Relaxed point defects in BeSc4Pt12 (Im-3m)

Each is one defect in a periodic cell, named by the atoms that it adds and removes. Nearby atoms may have rearranged, and its site needn't be the most stable one. Unless it was free, the lattice is the bulk crystal's, which may come from another functional.

One Sc vacancy (Be4Pt48Sc15), relaxed in r2SCAN:
67
Lattice="-8.0765 -8.0765 0 -8.0765 0 8.0765 16.153 16.153 -16.153" pbc="T T T"
Be 8.09 8.09 -16.139
Pt 12.088 12.088 -14.27
Sc 14.134 14.134 -14.134
Pt 8.104 8.104 -13.998
Pt 4.042 6.179 -12.111
Pt 6.061 8.078 -12.119
Pt 8.089 10.096 -12.127
Pt 9.96 12.088 -12.142
Be 12.101 12.101 -12.129
Pt 8.082 8.082 -10.228
Sc 6.061 6.061 -10.092
Pt 4.034 8.078 -10.092
Sc 6.057 10.096 -10.096
Sc 10.099 10.099 -10.11
Pt 8.08 12.113 -10.099
Sc 10.096 14.134 -10.096
Pt 4.042 4.042 -9.974
Pt 2.019 4.039 -8.078
Pt 4.034 6.061 -8.075
Pt 5.925 8.082 -8.071
Be 8.076 8.076 -8.077
Pt 4.026 10.096 -8.064
Pt 8.076 10.225 -8.077
Pt 6.054 12.113 -8.073
Pt 8.073 14.012 -8.08
Pt 2.155 8.104 -8.049
Pt 4.039 4.039 -6.187
Sc 2.019 2.019 -6.057
Pt -0.001 4.039 -6.057
Sc 2.016 6.072 -6.06
Sc 6.057 6.057 -6.057
Pt 4.026 8.089 -6.057
Sc 6.043 10.099 -6.054
Pt -0.001 -0.001 -5.928
Pt 2.019 8.089 -4.05
Pt 4.011 9.96 -4.065
Be -4.037 -4.037 -4.037
Pt -2.023 0.004 -4.04
Pt -0.001 2.019 -4.037
Pt -1.897 4.042 -4.035
Pt 1.89 4.039 -4.038
Pt 0.001 6.061 -4.042
Pt 4.033 6.189 -4.044
Pt -0.004 -0.004 -2.141
Sc -6.06 -6.06 -2.004
Sc -2.023 -2.023 -2.023
Pt -4.04 0.004 -2.023
Sc -2.019 2.019 -2.019
Pt 0.001 4.034 -2.015
Sc 2.019 6.057 -2.019
Pt -4.044 -4.044 -1.887
Pt -8.049 -5.921 0.027
Pt -6.057 -4.05 0.012
Pt -8.071 -2.151 0.006
Pt -4.04 -2.023 0.004
Pt -5.928 -0.001 -0.001
Pt -2.141 -0.004 -0.004
Pt -4.037 2.019 -0.001
Pt -2.015 4.034 0.001
Sc -10.081 -6.06 2.016
Pt -8.064 -4.05 2.019
Sc -6.054 -2.034 2.022
Pt -4.037 -0.001 2.019
Pt -12.114 -6.187 4.039
Pt -9.964 -4.044 4.033
Pt -8.073 -2.023 4.037
Pt -6.057 -0.001 4.039
